Relaxed structures from a DFT study of the etch step (*N)3Si(NH2) + HF(g) → (*N)2SiF(NH2) + *NH (HF breaking the Si-N back bond) on amorphous Si3N4 with 4.3 NH2 and 4.3 NH per nm²

They can include metastable forms, forms that only their symmetry keeps from distorting, and reference structures, such as a clean host or a free molecule. Many lattices were held, and may come from another functional. Learned potentials proposed many of the starting structures, and made any amorphous part.

A slab (1 F, 29 H, 46 N and 31 Si atoms), relaxed in r2SCAN+rVV10 with the first 39 atoms held:
107
Lattice="10.7284 0 0 0.5929 10.8538 0 0 0 25" pbc="T T F"
H 2.188 4.547 6
H 5.754 2.33 6.18
H 10.494 4.261 6.169
H 3.997 7.335 6.398
H 6.981 8.052 6.418
H 3.483 2.948 6.589
H 6.258 10.457 6.727
H 5.228 4.859 6.786
Si 1.007 4.577 6.898
H 1.956 8.568 7.009
H 10.335 1.802 7.179
N 3.734 6.919 7.282
Si 5.192 1.868 7.478
N 3.711 2.662 7.536
N 8.811 6.255 7.483
H 2.967 10.382 7.474
N 5.474 0.144 7.553
H 8.732 0.884 7.606
H 11.187 8.916 7.608
N 0.959 6.191 7.706
Si 7.428 7.49 7.714
N 8.138 0.096 7.828
Si 4.791 5.75 7.882
Si 2.231 7.385 7.867
N 10.335 8.554 8.019
N 1.193 3.546 8.275
Si 10.277 6.88 8.401
N 3.258 10.443 8.433
Si 10.619 2.415 8.501
N 6.178 6.616 8.522
Si 6.697 0.455 8.707
N 6.376 2.136 8.839
Si 2.889 3.427 8.774
Si 9.291 9.658 8.783
Si 8.696 4.95 8.914
N 7.897 8.588 8.904
N 9.094 3.269 8.985
N 3.942 4.813 9.137
N 2.371 7.853 9.543
Si 2.26 0.792 9.624
N 0.535 1.157 9.604
Si 3.482 9.26 9.633
Si 7.495 3.032 9.838
N 9.804 5.953 9.783
N 7.272 4.742 9.887
N 3.087 2.253 9.986
N 4.977 8.623 9.998
Si 6.634 8.915 10.035
Si 6.427 6.202 10.217
N 7.097 10.529 10.338
N 9.64 10.517 10.322
Si 3.924 5.096 10.822
N 3.42 10.557 10.815
Si 10.52 0.253 10.916
Si 1.965 7.062 11.087
N 7.042 7.593 11.1
N 5.017 6.282 11.25
N 2.295 5.342 11.255
Si 10.041 5.737 11.444
N 7.784 2.475 11.465
Si 8.412 10.318 11.507
Si 3.656 2.446 11.606
N 4.64 3.787 11.591
Si 4.697 7.941 11.616
N 0.964 9.673 11.618
N 11.11 7.054 11.723
N 10.531 4.101 11.828
N 3.031 7.988 12.127
N 4.726 1.265 12.245
Si 9.416 2.798 12.295
Si 4.365 10.698 12.275
N 10.437 1.316 12.361
Si 1.473 4.276 12.4
Si 10.641 8.548 12.429
N 8.968 8.859 12.389
Si 6.436 1.773 12.54
N 2.218 2.697 12.546
H 5.078 4.015 12.479
N 8.725 6.015 12.502
Si 7.923 7.503 12.547
N 5.247 9.271 12.595
N 7.348 0.372 12.871
Si 2.14 9.335 12.854
Si 1.304 1.424 13.256
H 8.62 5.339 13.253
N 2.919 10.817 13.334
H 5.791 9.119 13.44
H 9.672 0.533 13.747
N 6.193 2.856 13.837
H 7.953 10.735 13.753
N 9.001 3.228 13.928
N 1.618 5.031 13.93
N 0.912 8.617 13.885
H 1.443 6.027 14.017
N 7.038 7.635 14.032
H 6.916 3.471 14.18
H 6.39 6.889 14.261
H 5.39 2.761 14.438
H 9.86 3.46 14.424
H 8.567 2.479 14.462
F 9.472 0.194 14.642
H 1.309 4.524 14.748
H 0.592 9.179 14.665
N 0.907 1.985 14.841
H 7.613 7.829 14.843
H 0.255 1.414 15.366
H 1.739 2.132 15.402

A slab (1 F, 29 H, 46 N and 31 Si atoms), relaxed in r2SCAN+rVV10 with the first 39 atoms held:
107
Lattice="10.7284 0 0 0.5929 10.8538 0 0 0 25" pbc="T T F"
H 2.188 4.547 6
H 5.754 2.33 6.18
H 10.494 4.261 6.169
H 3.997 7.335 6.398
H 6.981 8.052 6.418
H 3.483 2.948 6.589
H 6.258 10.457 6.727
H 5.228 4.859 6.786
Si 1.007 4.577 6.898
H 1.956 8.568 7.009
H 10.335 1.802 7.179
N 3.734 6.919 7.282
Si 5.192 1.868 7.478
N 3.711 2.662 7.536
N 8.811 6.255 7.483
H 2.967 10.382 7.474
N 5.474 0.144 7.553
H 8.732 0.884 7.606
H 11.187 8.916 7.608
N 0.959 6.191 7.706
Si 7.428 7.49 7.714
N 8.138 0.096 7.828
Si 4.791 5.75 7.882
Si 2.231 7.385 7.867
N 10.335 8.554 8.019
N 1.193 3.546 8.275
Si 10.277 6.88 8.401
N 3.258 10.443 8.433
Si 10.619 2.415 8.501
N 6.178 6.616 8.522
Si 6.697 0.455 8.707
N 6.376 2.136 8.839
Si 2.889 3.427 8.774
Si 9.291 9.658 8.783
Si 8.696 4.95 8.914
N 7.897 8.588 8.904
N 9.094 3.269 8.985
N 3.942 4.813 9.137
N 2.371 7.853 9.543
Si 2.274 0.791 9.627
N 0.544 1.165 9.616
Si 3.486 9.256 9.634
Si 7.494 3.036 9.838
N 9.804 5.958 9.783
N 7.27 4.743 9.877
N 3.09 2.256 9.987
N 4.978 8.615 9.996
Si 6.633 8.91 10.036
Si 6.428 6.202 10.218
N 7.095 10.526 10.34
N 9.637 10.512 10.315
Si 3.93 5.088 10.826
N 3.431 10.555 10.814
Si 10.525 0.226 10.878
Si 1.975 7.056 11.093
N 7.041 7.59 11.103
N 5.018 6.277 11.248
N 2.301 5.334 11.26
Si 10.047 5.744 11.441
N 7.793 2.509 11.473
Si 8.404 10.294 11.513
Si 3.672 2.44 11.605
N 4.644 3.785 11.598
Si 4.707 7.934 11.622
N 0.972 9.687 11.634
N 0.397 7.048 11.74
N 10.542 4.103 11.811
N 3.036 7.988 12.128
N 4.743 1.258 12.23
Si 9.392 2.861 12.286
Si 4.391 10.688 12.266
N 10.424 1.317 12.361
Si 1.48 4.271 12.406
Si 10.655 8.548 12.444
N 8.99 8.837 12.351
Si 6.451 1.748 12.549
N 2.222 2.683 12.546
H 5.098 3.996 12.486
N 8.712 5.993 12.482
Si 7.938 7.5 12.548
N 5.253 9.259 12.595
N 7.297 0.307 12.872
Si 2.152 9.33 12.871
H 9.908 0.756 13.155
Si 1.37 1.411 13.304
H 8.66 5.373 13.284
N 2.956 10.808 13.337
H 5.866 9.14 13.395
H 7.89 0.191 13.709
N 6.219 2.859 13.825
N 9.03 3.207 13.943
N 1.597 4.991 13.945
N 0.914 8.636 13.906
N 7.104 7.658 14.043
H 1.416 5.979 14.082
H 7.008 3.384 14.183
H 9.881 3.529 14.401
H 6.564 6.89 14.419
F 9.432 0.211 14.47
H 8.744 2.381 14.469
H 5.517 2.654 14.52
H 0.539 9.309 14.578
H 1.409 4.44 14.77
H 7.602 8.139 14.78
N 0.836 1.864 14.864
H 10.76 1.296 15.152
H 1.564 1.804 15.567

A slab (1 F, 29 H, 46 N and 31 Si atoms), relaxed in r2SCAN+rVV10 with the first 39 atoms held:
107
Lattice="10.7284 0 0 0.5929 10.8538 0 0 0 25" pbc="T T F"
H 2.188 4.547 6
H 5.754 2.33 6.18
H 10.494 4.261 6.169
H 3.997 7.335 6.398
H 6.981 8.052 6.418
H 3.483 2.948 6.589
H 6.258 10.457 6.727
H 5.228 4.859 6.786
Si 1.007 4.577 6.898
H 1.956 8.568 7.009
H 10.335 1.802 7.179
N 3.734 6.919 7.282
Si 5.192 1.868 7.478
N 3.711 2.662 7.536
N 8.811 6.255 7.483
H 2.967 10.382 7.474
N 5.474 0.144 7.553
H 8.732 0.884 7.606
H 11.187 8.916 7.608
N 0.959 6.191 7.706
Si 7.428 7.49 7.714
N 8.138 0.096 7.828
Si 4.791 5.75 7.882
Si 2.231 7.385 7.867
N 10.335 8.554 8.019
N 1.193 3.546 8.275
Si 10.277 6.88 8.401
N 3.258 10.443 8.433
Si 10.619 2.415 8.501
N 6.178 6.616 8.522
Si 6.697 0.455 8.707
N 6.376 2.136 8.839
Si 2.889 3.427 8.774
Si 9.291 9.658 8.783
Si 8.696 4.95 8.914
N 7.897 8.588 8.904
N 9.094 3.269 8.985
N 3.942 4.813 9.137
N 2.371 7.853 9.543
Si 2.253 0.786 9.637
N 0.535 1.143 9.57
Si 3.497 9.257 9.629
Si 7.466 3.05 9.827
N 9.813 5.961 9.787
N 7.272 4.752 9.867
N 3.052 2.265 10.004
N 4.997 8.627 9.995
Si 6.661 8.913 10.052
Si 6.444 6.209 10.21
N 9.664 10.423 10.307
N 7.118 10.532 10.347
Si 3.932 5.095 10.831
N 3.435 10.551 10.834
Si 10.498 0.281 10.878
Si 1.988 7.077 11.121
N 7.107 7.57 11.079
N 5.032 6.286 11.245
N 2.314 5.342 11.329
Si 10.079 5.777 11.446
N 7.696 2.562 11.464
Si 8.442 10.332 11.519
Si 3.679 2.441 11.596
N 4.661 3.785 11.575
Si 4.707 7.936 11.601
N 0.4 7.119 11.737
N 0.993 9.794 11.726
N 10.547 4.13 11.821
N 10.174 1.396 12.126
N 3.056 8.028 12.143
N 4.78 1.26 12.18
Si 9.341 2.877 12.234
Si 4.497 10.658 12.22
Si 1.473 4.212 12.435
Si 6.451 1.807 12.539
H 5.088 3.998 12.476
N 8.77 6.03 12.516
Si 10.676 8.613 12.479
N 8.984 8.883 12.455
N 5.401 9.236 12.516
N 2.289 2.654 12.645
Si 7.946 7.507 12.552
N 7.396 0.421 12.881
Si 2.21 9.416 12.899
H 10.181 0.945 13.031
H 8.653 5.354 13.263
H 5.733 9.053 13.46
N 3.222 10.72 13.466
H 7.853 10.709 13.708
Si 2.234 1.486 13.923
N 6.146 2.841 13.864
N 9.014 3.244 13.906
N 0.975 8.681 13.925
N 1.579 4.948 13.995
N 7.033 7.567 14.035
H 1.378 5.942 14.07
H 6.424 6.774 14.208
H 6.862 3.417 14.277
H 9.854 3.566 14.374
H 8.625 2.482 14.451
H 5.36 2.61 14.463
F 0.766 1.454 14.598
H 1.237 4.46 14.812
H 0.695 9.122 14.79
H 7.609 7.708 14.856
N 3.328 2.016 15.137
H 3.288 3.007 15.348
H 3.402 1.475 15.988

A slab (1 F, 29 H, 46 N and 31 Si atoms), relaxed in r2SCAN+rVV10 with the first 39 atoms held:
107
Lattice="10.7284 0 0 0.5929 10.8538 0 0 0 25" pbc="T T F"
H 2.188 4.547 6
H 5.754 2.33 6.18
H 10.494 4.261 6.169
H 3.997 7.335 6.398
H 6.981 8.052 6.418
H 3.483 2.948 6.589
H 6.258 10.457 6.727
H 5.228 4.859 6.786
Si 1.007 4.577 6.898
H 1.956 8.568 7.009
H 10.335 1.802 7.179
N 3.734 6.919 7.282
Si 5.192 1.868 7.478
N 3.711 2.662 7.536
N 8.811 6.255 7.483
H 2.967 10.382 7.474
N 5.474 0.144 7.553
H 8.732 0.884 7.606
H 11.187 8.916 7.608
N 0.959 6.191 7.706
Si 7.428 7.49 7.714
N 8.138 0.096 7.828
Si 4.791 5.75 7.882
Si 2.231 7.385 7.867
N 10.335 8.554 8.019
N 1.193 3.546 8.275
Si 10.277 6.88 8.401
N 3.258 10.443 8.433
Si 10.619 2.415 8.501
N 6.178 6.616 8.522
Si 6.697 0.455 8.707
N 6.376 2.136 8.839
Si 2.889 3.427 8.774
Si 9.291 9.658 8.783
Si 8.696 4.95 8.914
N 7.897 8.588 8.904
N 9.094 3.269 8.985
N 3.942 4.813 9.137
N 2.371 7.853 9.543
Si 2.257 0.795 9.613
N 0.536 1.137 9.562
Si 3.483 9.258 9.628
Si 7.494 3.031 9.839
N 9.803 5.962 9.788
N 7.273 4.741 9.889
N 3.077 2.256 9.991
N 4.979 8.631 10
Si 6.64 8.916 10.039
Si 6.425 6.199 10.216
N 7.101 10.53 10.343
N 9.642 10.517 10.317
Si 3.916 5.098 10.823
N 3.41 10.556 10.812
Si 10.519 0.27 10.896
Si 1.96 7.067 11.099
N 7.036 7.59 11.1
N 5.012 6.284 11.244
N 2.287 5.347 11.258
N 7.784 2.467 11.461
Si 10.037 5.746 11.451
Si 8.42 10.339 11.514
Si 3.651 2.449 11.614
N 4.625 3.795 11.6
Si 4.704 7.941 11.613
N 0.967 9.69 11.616
N 10.529 4.117 11.833
N 11.107 7.061 11.759
N 3.035 7.991 12.138
N 4.744 1.268 12.218
Si 4.399 10.703 12.232
N 10.468 1.357 12.267
Si 9.427 2.783 12.279
Si 1.47 4.264 12.395
Si 10.635 8.581 12.427
N 8.957 8.865 12.379
Si 6.445 1.781 12.547
H 5.064 4.013 12.491
N 8.722 6.022 12.509
Si 7.918 7.509 12.548
N 2.215 2.688 12.562
N 5.263 9.276 12.584
Si 2.148 9.356 12.832
N 7.378 0.393 12.898
Si 1.249 1.415 13.217
H 8.592 5.329 13.24
N 2.96 10.829 13.322
H 5.755 9.118 13.459
H 7.844 10.681 13.727
N 6.163 2.871 13.833
N 9.004 3.204 13.913
N 0.866 8.818 13.876
N 1.638 4.965 13.951
N 7.033 7.638 14.033
H 1.348 5.922 14.092
H 6.899 3.444 14.216
H 6.419 6.871 14.283
H 8.57 2.444 14.429
H 9.849 3.451 14.423
H 5.395 2.689 14.465
H 0.962 8.164 14.641
H 3.044 0.204 14.743
N 0.802 1.819 14.831
H 1.446 4.385 14.757
H 7.592 7.883 14.841
H 10.745 1.288 15.189
F 3.53 0.497 15.548
H 1.573 1.722 15.488

A slab (1 F, 29 H, 46 N and 31 Si atoms), relaxed in r2SCAN+rVV10 with the first 39 atoms held:
107
Lattice="10.7284 0 0 0.5929 10.8538 0 0 0 25" pbc="T T F"
H 2.188 4.547 6
H 5.754 2.33 6.18
H 10.494 4.261 6.169
H 3.997 7.335 6.398
H 6.981 8.052 6.418
H 3.483 2.948 6.589
H 6.258 10.457 6.727
H 5.228 4.859 6.786
Si 1.007 4.577 6.898
H 1.956 8.568 7.009
H 10.335 1.802 7.179
N 3.734 6.919 7.282
Si 5.192 1.868 7.478
N 3.711 2.662 7.536
N 8.811 6.255 7.483
H 2.967 10.382 7.474
N 5.474 0.144 7.553
H 8.732 0.884 7.606
H 11.187 8.916 7.608
N 0.959 6.191 7.706
Si 7.428 7.49 7.714
N 8.138 0.096 7.828
Si 4.791 5.75 7.882
Si 2.231 7.385 7.867
N 10.335 8.554 8.019
N 1.193 3.546 8.275
Si 10.277 6.88 8.401
N 3.258 10.443 8.433
Si 10.619 2.415 8.501
N 6.178 6.616 8.522
Si 6.697 0.455 8.707
N 6.376 2.136 8.839
Si 2.889 3.427 8.774
Si 9.291 9.658 8.783
Si 8.696 4.95 8.914
N 7.897 8.588 8.904
N 9.094 3.269 8.985
N 3.942 4.813 9.137
N 2.371 7.853 9.543
Si 2.255 0.79 9.617
N 0.534 1.13 9.554
Si 3.489 9.259 9.628
Si 7.499 3.028 9.838
N 9.803 5.961 9.785
N 7.273 4.739 9.89
N 3.046 2.269 10.014
N 4.982 8.624 9.998
Si 6.64 8.915 10.041
Si 6.425 6.199 10.216
N 7.101 10.53 10.343
N 9.643 10.517 10.316
Si 3.918 5.102 10.823
N 3.43 10.559 10.806
Si 10.524 0.262 10.893
Si 1.963 7.072 11.099
N 7.042 7.586 11.096
N 5.014 6.286 11.248
N 2.292 5.349 11.261
Si 10.043 5.742 11.445
N 7.8 2.457 11.454
Si 8.421 10.335 11.511
Si 3.666 2.447 11.616
N 4.628 3.798 11.599
Si 4.7 7.945 11.616
N 0.965 9.679 11.606
N 10.545 4.109 11.813
N 11.11 7.055 11.757
N 3.033 7.995 12.141
N 4.747 1.27 12.234
N 10.499 1.362 12.256
Si 9.442 2.778 12.27
Si 4.383 10.706 12.262
Si 1.463 4.289 12.407
Si 10.635 8.576 12.421
N 8.957 8.859 12.375
H 5.105 4.015 12.471
N 8.729 6.012 12.505
Si 7.922 7.499 12.542
Si 6.461 1.781 12.552
N 5.266 9.277 12.585
N 2.261 2.719 12.662
Si 2.144 9.367 12.836
N 7.39 0.389 12.897
Si 1.256 1.382 13.241
H 8.606 5.317 13.236
N 2.943 10.832 13.307
H 5.76 9.111 13.458
H 7.866 10.679 13.728
N 6.214 2.876 13.828
N 9.025 3.223 13.897
N 1.579 5.029 13.943
N 0.856 8.821 13.872
N 7.034 7.62 14.029
H 3.077 2.927 14.106
H 6.93 3.512 14.141
H 1.337 6.002 14.05
H 6.415 6.85 14.258
H 8.552 2.492 14.42
H 5.382 2.837 14.404
H 9.878 3.437 14.409
H 0.947 8.183 14.651
N 0.763 1.812 14.835
H 1.486 4.499 14.796
H 7.608 7.82 14.84
F 3.518 2.9 14.98
H 10.719 1.259 15.188
H 1.523 1.782 15.507

A slab (1 F, 29 H, 46 N and 31 Si atoms), relaxed in r2SCAN+rVV10 with the first 39 atoms held:
107
Lattice="10.7284 0 0 0.5929 10.8538 0 0 0 25" pbc="T T F"
H 2.188 4.547 6
H 5.754 2.33 6.18
H 10.494 4.261 6.169
H 3.997 7.335 6.398
H 6.981 8.052 6.418
H 3.483 2.948 6.589
H 6.258 10.457 6.727
H 5.228 4.859 6.786
Si 1.007 4.577 6.898
H 1.956 8.568 7.009
H 10.335 1.802 7.179
N 3.734 6.919 7.282
Si 5.192 1.868 7.478
N 3.711 2.662 7.536
N 8.811 6.255 7.483
H 2.967 10.382 7.474
N 5.474 0.144 7.553
H 8.732 0.884 7.606
H 11.187 8.916 7.608
N 0.959 6.191 7.706
Si 7.428 7.49 7.714
N 8.138 0.096 7.828
Si 4.791 5.75 7.882
Si 2.231 7.385 7.867
N 10.335 8.554 8.019
N 1.193 3.546 8.275
Si 10.277 6.88 8.401
N 3.258 10.443 8.433
Si 10.619 2.415 8.501
N 6.178 6.616 8.522
Si 6.697 0.455 8.707
N 6.376 2.136 8.839
Si 2.889 3.427 8.774
Si 9.291 9.658 8.783
Si 8.696 4.95 8.914
N 7.897 8.588 8.904
N 9.094 3.269 8.985
N 3.942 4.813 9.137
N 2.371 7.853 9.543
Si 2.257 0.796 9.613
N 0.537 1.136 9.56
Si 3.482 9.26 9.629
Si 7.498 3.028 9.84
N 9.798 5.968 9.783
N 7.275 4.74 9.893
N 3.077 2.258 9.994
N 4.979 8.635 10.004
Si 6.641 8.916 10.041
Si 6.427 6.199 10.216
N 7.103 10.53 10.343
N 9.647 10.518 10.319
Si 3.924 5.093 10.825
N 3.408 10.559 10.812
Si 10.528 0.268 10.902
Si 1.962 7.062 11.104
N 7.038 7.588 11.098
N 5.013 6.284 11.244
N 2.298 5.339 11.28
Si 10.024 5.748 11.44
N 7.794 2.456 11.46
Si 8.424 10.337 11.514
Si 3.659 2.452 11.614
N 4.642 3.792 11.596
Si 4.707 7.942 11.616
N 0.964 9.677 11.61
N 10.51 4.115 11.797
N 11.105 7.05 11.762
N 3.037 7.983 12.143
N 4.744 1.268 12.222
Si 4.395 10.703 12.236
N 10.503 1.355 12.272
Si 9.442 2.761 12.279
Si 1.429 4.243 12.368
Si 10.633 8.574 12.427
N 8.955 8.86 12.381
Si 6.454 1.773 12.546
H 5.102 3.999 12.482
N 8.721 6.022 12.51
N 2.225 2.709 12.567
Si 7.91 7.509 12.553
N 5.27 9.278 12.582
Si 2.145 9.351 12.827
N 7.389 0.389 12.902
H 8.54 5.31 13.208
Si 1.293 1.416 13.263
N 2.955 10.813 13.328
H 5.654 9.123 13.509
H 7.834 10.67 13.722
N 6.191 2.882 13.827
N 9.056 3.206 13.917
N 0.866 8.808 13.875
N 1.314 4.84 14.001
N 7.026 7.609 14.035
H 0.938 5.78 14.078
H 7.003 3.341 14.222
H 9.848 3.697 14.326
H 6.472 6.809 14.315
H 8.843 2.415 14.517
H 5.5 2.615 14.517
H 2.183 4.801 14.524
H 0.974 8.142 14.627
H 7.537 7.959 14.835
H 3.816 10.806 14.756
N 1.023 1.768 14.903
H 0.85 2.72 15.19
F 4.525 10.736 15.416
H 0.632 1.083 15.531

A slab (1 F, 29 H, 46 N and 31 Si atoms), relaxed in r2SCAN+rVV10 with the first 39 atoms held:
107
Lattice="10.7284 0 0 0.5929 10.8538 0 0 0 25" pbc="T T F"
H 2.188 4.547 6
H 5.754 2.33 6.18
H 10.494 4.261 6.169
H 3.997 7.335 6.398
H 6.981 8.052 6.418
H 3.483 2.948 6.589
H 6.258 10.457 6.727
H 5.228 4.859 6.786
Si 1.007 4.577 6.898
H 1.956 8.568 7.009
H 10.335 1.802 7.179
N 3.734 6.919 7.282
Si 5.192 1.868 7.478
N 3.711 2.662 7.536
N 8.811 6.255 7.483
H 2.967 10.382 7.474
N 5.474 0.144 7.553
H 8.732 0.884 7.606
H 11.187 8.916 7.608
N 0.959 6.191 7.706
Si 7.428 7.49 7.714
N 8.138 0.096 7.828
Si 4.791 5.75 7.882
Si 2.231 7.385 7.867
N 10.335 8.554 8.019
N 1.193 3.546 8.275
Si 10.277 6.88 8.401
N 3.258 10.443 8.433
Si 10.619 2.415 8.501
N 6.178 6.616 8.522
Si 6.697 0.455 8.707
N 6.376 2.136 8.839
Si 2.889 3.427 8.774
Si 9.291 9.658 8.783
Si 8.696 4.95 8.914
N 7.897 8.588 8.904
N 9.094 3.269 8.985
N 3.942 4.813 9.137
N 2.371 7.853 9.543
Si 2.261 0.794 9.617
N 0.539 1.14 9.566
Si 3.486 9.26 9.63
Si 7.493 3.035 9.831
N 9.802 5.961 9.787
N 7.27 4.743 9.884
N 3.08 2.264 9.998
N 4.979 8.622 9.999
Si 6.638 8.917 10.041
Si 6.426 6.203 10.217
N 7.103 10.532 10.346
N 9.645 10.514 10.314
Si 3.914 5.102 10.819
N 3.426 10.558 10.806
Si 10.521 0.266 10.9
Si 1.961 7.069 11.103
N 7.039 7.591 11.101
N 2.29 5.344 11.265
N 5.013 6.281 11.251
Si 10.034 5.741 11.448
N 7.768 2.475 11.454
Si 8.428 10.319 11.513
Si 3.64 2.449 11.624
N 4.631 3.797 11.62
Si 4.701 7.945 11.619
N 0.966 9.68 11.611
N 10.526 4.113 11.831
N 11.108 7.05 11.763
N 3.033 7.994 12.142
N 4.734 1.27 12.224
N 10.466 1.355 12.271
Si 9.426 2.777 12.283
Si 4.372 10.703 12.262
Si 1.463 4.262 12.399
Si 10.641 8.573 12.426
N 8.966 8.855 12.374
Si 6.443 1.746 12.506
H 4.983 4.112 12.514
N 8.706 6.008 12.497
Si 7.922 7.506 12.55
N 2.215 2.69 12.581
N 5.26 9.28 12.585
Si 2.144 9.368 12.844
N 7.368 0.371 12.877
Si 1.256 1.395 13.236
H 8.615 5.336 13.252
N 2.941 10.835 13.314
H 5.775 9.127 13.446
H 8.026 10.798 13.791
N 8.99 3.222 13.906
N 0.86 8.815 13.876
N 6.233 2.707 13.963
N 1.621 4.973 13.955
N 7.062 7.646 14.042
H 6.849 3.51 14.069
H 1.327 5.932 14.082
H 5.275 2.924 14.21
H 9.82 3.557 14.389
H 6.505 6.867 14.37
H 8.618 2.474 14.486
H 0.95 8.179 14.656
N 0.766 1.821 14.834
H 1.393 4.397 14.755
H 7.581 8.041 14.816
H 6.794 1.785 15.115
H 10.654 1.353 15.157
H 1.491 1.671 15.526
F 7.285 1.214 15.758
